Relaxed structures: R-3 ZnPdF6(0001) on P3121 AlAsO4(0001)

4 cells of ZnPdF6(0001) on 4 of AlAsO4(0001), with [1-210] along [11-20]; the film is strained by +1.9% and +1.9% in the plane and −1.6% along its normal. The learned potential PET-MAD placed the film on the substrate, for up to three pairs of terminations. DFT then relaxed up to 6 Å on each side of the interface, with the rest of the substrate held and the rest of the film rigid, and the same atoms of each slab alone.

The interface (20 Al, 20 As, 96 F, 80 O, 16 Pd and 16 Zn atoms), relaxed in r2SCAN+rVV10:
248
Lattice="9.917 0 0 -4.9585 8.5884 0 0 0 50.4" pbc="T T F"
O 3.494 8.47 7.462
O 1.293 5.022 7.742
O -2.059 8.518 7.735
Al 4.256 1.014 7.941
O -1.445 3.901 7.859
O 5.781 4.18 7.904
O 5.675 0.034 8.175
Al -2.66 5.194 8.244
As 7.442 0.261 8.641
As 0.023 4.566 8.606
O 3.868 2.511 8.819
O -3.512 6.684 8.949
As 4.735 3.927 9.232
As -2.834 8.201 9.257
O -1.172 5.629 9.432
O 7.306 1.677 9.505
O 1.161 0.906 9.645
O 3.72 5.197 9.595
O 0.611 3.686 9.964
O 2.937 7.861 10.03
O -1.623 8.152 10.403
O 5.757 3.74 10.513
Al 1.283 2.336 10.808
Al 3.776 6.564 10.803
Al 6.499 2.178 10.935
Al -1.051 6.541 10.934
O 2.931 2.506 11.467
O 0.546 6.844 11.475
O 5.448 6.797 11.457
O 7.91 2.769 11.689
O 5.39 1.584 12.201
O 0.441 1.688 12.21
O 2.933 5.977 12.237
O -2.026 5.998 12.277
As -1.114 1.929 12.797
As 3.845 1.929 12.797
As -3.593 6.223 12.797
As 1.366 6.223 12.797
O 3.237 0.441 13.29
O 8.195 0.441 13.29
O 0.758 4.735 13.29
O 5.716 4.735 13.29
O -1.241 2.978 14.111
O 3.717 2.978 14.111
O -3.72 7.272 14.111
O 1.238 7.272 14.111
Al 2.241 0 14.665
Al 7.199 0 14.665
Al -0.239 4.294 14.665
Al 4.72 4.294 14.665
O 1.238 1.317 15.219
O 6.197 1.317 15.219
O -1.241 5.611 15.219
O 3.717 5.611 15.219
O 0.758 3.853 16.04
O 5.716 3.853 16.04
O -1.722 8.147 16.04
O 3.237 8.147 16.04
As 1.366 2.365 16.533
As 6.324 2.365 16.533
As -1.114 6.66 16.533
As 3.845 6.66 16.533
O 2.958 2.583 17.026
O 7.917 2.583 17.026
O 0.479 6.877 17.026
O 5.437 6.877 17.026
O 0.521 1.73 17.847
O 5.48 1.73 17.847
O -1.958 6.025 17.847
O 3 6.025 17.847
Al -1.12 1.94 18.401
Al 3.838 1.94 18.401
Al -3.6 6.235 18.401
Al 1.359 6.235 18.401
O 3.199 0.414 18.954
O 8.158 0.414 18.954
O 0.72 4.708 18.954
O 5.679 4.708 18.954
O -1.236 3.024 19.776
O 3.722 3.024 19.776
O -3.716 7.318 19.776
O 1.243 7.318 19.776
As -0.229 4.268 20.271
As 4.738 4.263 20.285
As -2.708 8.562 20.271
As 2.259 8.557 20.285
O 1.258 1.216 20.791
O 6.239 1.205 20.848
O -1.221 5.51 20.791
O 3.759 5.5 20.848
O 0.79 3.851 21.534
O -1.689 8.145 21.534
O 5.744 3.832 21.553
O 3.265 8.126 21.553
Al 1.477 2.355 22.106
Al -1.002 6.649 22.106
Al 6.397 2.34 22.186
Al 3.917 6.634 22.186
O 3.159 2.418 22.554
O 8.076 2.556 22.626
O 0.68 6.712 22.554
O 5.597 6.85 22.626
O 0.652 1.929 23.593
O -1.827 6.223 23.593
O 5.54 1.862 23.661
O 3.06 6.156 23.661
As -0.972 2.108 23.997
As 3.909 2.104 24.03
As -3.452 6.402 23.997
As 1.43 6.398 24.03
O 8.46 0.642 24.61
O 5.981 4.937 24.611
O 3.321 0.687 24.732
O 0.841 4.981 24.732
O -1.173 3.324 25.131
O 3.574 3.346 25.073
O -3.653 7.618 25.131
O 1.094 7.641 25.073
Zn 7.183 0.281 25.939
Zn 4.703 4.576 25.939
Al 2.253 0.192 26.038
Al -0.226 4.486 26.038
F 0.671 3.291 27.036
F -1.808 7.585 27.037
F 2.836 1.654 27.058
F 5.726 3.217 27.084
F 0.356 5.948 27.058
F 3.247 7.511 27.084
F 0.775 0.296 27.156
F 5.577 0.291 27.249
F 7.912 1.725 27.156
F -1.704 4.59 27.156
F 3.098 4.586 27.249
F 5.433 6.02 27.155
Pd 2.255 3.16 28.208
Pd 7.271 3.192 28.213
Pd -0.224 7.454 28.208
Pd 4.792 7.486 28.213
F 4.056 0.25 29.344
F 9.002 0.307 29.311
F 1.425 1.818 29.306
F 6.416 1.902 29.333
F 3.825 3.049 29.3
F -1.072 3.14 29.334
F 1.577 4.544 29.343
F 6.523 4.601 29.312
F -1.054 6.112 29.306
F 3.936 6.197 29.333
F 1.346 7.343 29.3
F -3.551 7.434 29.334
Zn -0.198 1.746 30.474
Zn 4.776 1.745 30.482
Zn -2.677 6.041 30.473
Zn 2.296 6.039 30.482
F 0.712 0.359 31.604
F 5.671 0.359 31.604
F 3.117 1.658 31.605
F 8.076 1.658 31.605
F 0.557 3.219 31.606
F 5.516 3.219 31.606
F -1.767 4.653 31.604
F 3.192 4.653 31.604
F 0.638 5.952 31.605
F 5.597 5.952 31.605
F -1.922 7.513 31.606
F 3.036 7.513 31.606
Pd 2.288 0.315 32.706
Pd 7.247 0.315 32.706
Pd -0.191 4.609 32.706
Pd 4.768 4.609 32.706
F 3.866 0.263 33.807
F 8.825 0.263 33.807
F 1.538 1.703 33.808
F 6.497 1.703 33.808
F -1.017 3.267 33.809
F 3.942 3.267 33.809
F 1.387 4.557 33.807
F 6.345 4.557 33.807
F -0.941 5.997 33.808
F 4.018 5.997 33.808
F -3.496 7.562 33.809
F 1.463 7.562 33.809
Zn 2.289 3.175 34.945
Zn 7.248 3.175 34.945
Zn -0.19 7.469 34.945
Zn 4.769 7.469 34.945
F 0.557 0.356 36.082
F 5.516 0.356 36.082
F 3.192 1.79 36.079
F 8.15 1.79 36.079
F 0.638 3.089 36.081
F 5.597 3.089 36.081
F -1.922 4.65 36.082
F 3.036 4.65 36.082
F 0.712 6.084 36.079
F 5.671 6.084 36.079
F -1.841 7.384 36.081
F 3.117 7.384 36.081
Pd -0.191 1.746 37.182
Pd 4.768 1.746 37.182
Pd -2.67 6.04 37.182
Pd 2.289 6.04 37.182
F 3.942 0.405 38.285
F 8.9 0.405 38.285
F 1.387 1.694 38.283
F 6.346 1.694 38.283
F -0.941 3.134 38.284
F 4.018 3.134 38.284
F 1.463 4.699 38.285
F 6.421 4.699 38.285
F -1.092 5.988 38.283
F 3.866 5.988 38.283
F -3.42 7.428 38.284
F 1.538 7.428 38.284
Zn 2.275 0.294 39.374
Zn 7.266 0.333 39.402
Zn -0.204 4.588 39.374
Zn 4.787 4.627 39.402
F 0.663 0.262 40.519
F 7.998 1.769 40.523
F 0.675 3.177 40.499
F -1.816 4.556 40.519
F 5.519 6.063 40.523
F -1.804 7.471 40.499
F 5.534 0.291 40.673
F 3.087 1.751 40.651
F 5.589 3.184 40.664
F 3.055 4.586 40.673
F 0.608 6.045 40.651
F 3.109 7.478 40.664
Pd 2.148 3.104 41.721
Pd 7.359 3.229 41.696
Pd -0.331 7.399 41.721
Pd 4.88 7.524 41.696
Zn 4.815 1.771 41.963
Zn 2.336 6.065 41.963
F -1.021 3.181 42.7
F -3.501 7.475 42.7
F 3.913 0.21 42.794
F 9.089 0.245 42.774
F 1.372 1.795 42.756
F 6.543 1.899 42.827
F 1.433 4.504 42.794
F 6.61 4.539 42.774
F -1.108 6.089 42.756
F 4.063 6.193 42.827
F 3.68 3.072 42.884
F 1.2 7.367 42.884

The strained slab of R-3 ZnPdF6(0001) alone (96 F, 16 Pd and 16 Zn atoms), relaxed in r2SCAN+rVV10:
128
Lattice="9.917 0 0 -4.9585 8.5884 0 0 0 30.24" pbc="T T F"
F 5.455 0.144 7.235
F 5.868 3.289 7.191
F 2.975 4.438 7.235
F 3.389 7.583 7.191
F 0.735 0.275 7.348
F 2.906 1.796 7.3
F 8.112 1.854 7.298
F -1.745 4.569 7.348
F 0.426 6.09 7.299
F 5.633 6.148 7.298
F 0.612 3.13 7.4
F -1.867 7.424 7.401
Zn 7.182 0.287 8.072
Zn 4.703 4.581 8.072
Pd 2.168 3.11 8.381
Pd 7.389 3.25 8.363
Pd -0.311 7.404 8.381
Pd 4.91 7.544 8.363
F 8.929 0.303 9.425
F 6.484 1.765 9.395
F 3.951 3.172 9.392
F 6.45 4.598 9.425
F 4.005 6.059 9.395
F 1.471 7.467 9.393
F 3.999 0.276 9.554
F 1.448 1.78 9.567
F -1.062 3.184 9.585
F 1.52 4.57 9.554
F -1.031 6.075 9.567
F -3.541 7.478 9.585
Zn 4.749 1.721 10.62
Zn 2.269 6.015 10.62
Zn -0.171 1.766 10.666
Zn -2.65 6.06 10.666
F 0.715 0.36 11.777
F 5.674 0.36 11.777
F 3.12 1.66 11.779
F 8.079 1.66 11.779
F 0.56 3.221 11.78
F 5.519 3.221 11.78
F -1.764 4.655 11.777
F 3.194 4.655 11.777
F 0.641 5.954 11.779
F 5.6 5.954 11.779
F -1.919 7.515 11.78
F 3.039 7.515 11.78
Pd 2.291 0.316 12.88
Pd 7.25 0.316 12.88
Pd -0.188 4.611 12.88
Pd 4.771 4.611 12.88
F 3.869 0.265 13.981
F 8.828 0.265 13.981
F 1.541 1.705 13.982
F 6.5 1.705 13.982
F -1.014 3.269 13.983
F 3.945 3.269 13.983
F 1.39 4.559 13.981
F 6.348 4.559 13.981
F -0.938 5.999 13.982
F 4.021 5.999 13.982
F -3.493 7.563 13.983
F 1.465 7.563 13.983
Zn 2.292 3.177 15.119
Zn 7.251 3.177 15.119
Zn -0.187 7.471 15.119
Zn 4.771 7.471 15.119
F 0.56 0.358 16.255
F 5.519 0.358 16.255
F 3.194 1.792 16.253
F 8.153 1.792 16.253
F 0.641 3.091 16.255
F 5.6 3.091 16.255
F -1.919 4.652 16.255
F 3.039 4.652 16.255
F 0.715 6.086 16.253
F 5.674 6.086 16.253
F -1.838 7.385 16.255
F 3.12 7.385 16.255
Pd -0.188 1.748 17.356
Pd 4.771 1.748 17.356
Pd -2.667 6.042 17.356
Pd 2.291 6.042 17.356
F 3.945 0.406 18.459
F 8.903 0.406 18.459
F 1.39 1.696 18.457
F 6.348 1.696 18.457
F -0.938 3.136 18.458
F 4.021 3.136 18.458
F 1.465 4.7 18.459
F 6.424 4.7 18.459
F -1.089 5.99 18.457
F 3.869 5.99 18.457
F -3.417 7.43 18.458
F 1.541 7.43 18.458
Zn 2.278 0.295 19.547
Zn -0.202 4.59 19.547
Zn 7.269 0.335 19.576
Zn 4.789 4.629 19.576
F 0.666 0.264 20.692
F 8.001 1.771 20.697
F 0.678 3.179 20.672
F -1.813 4.558 20.692
F 5.522 6.065 20.697
F -1.801 7.473 20.672
F 5.537 0.293 20.847
F 3.09 1.753 20.824
F 5.591 3.185 20.838
F 3.058 4.587 20.847
F 0.611 6.047 20.824
F 3.112 7.48 20.838
Pd 2.151 3.106 21.895
Pd 7.362 3.231 21.87
Pd -0.329 7.4 21.895
Pd 4.883 7.525 21.87
Zn 4.818 1.773 22.137
Zn 2.339 6.067 22.137
F 9.092 0.247 22.948
F 1.375 1.797 22.929
F -1.018 3.183 22.874
F 6.613 4.541 22.948
F -1.105 6.091 22.929
F -3.498 7.477 22.874
F 3.915 0.212 22.968
F 6.545 1.901 23.001
F 1.436 4.506 22.968
F 4.066 6.195 23.001
F 3.683 3.074 23.058
F 1.203 7.368 23.058
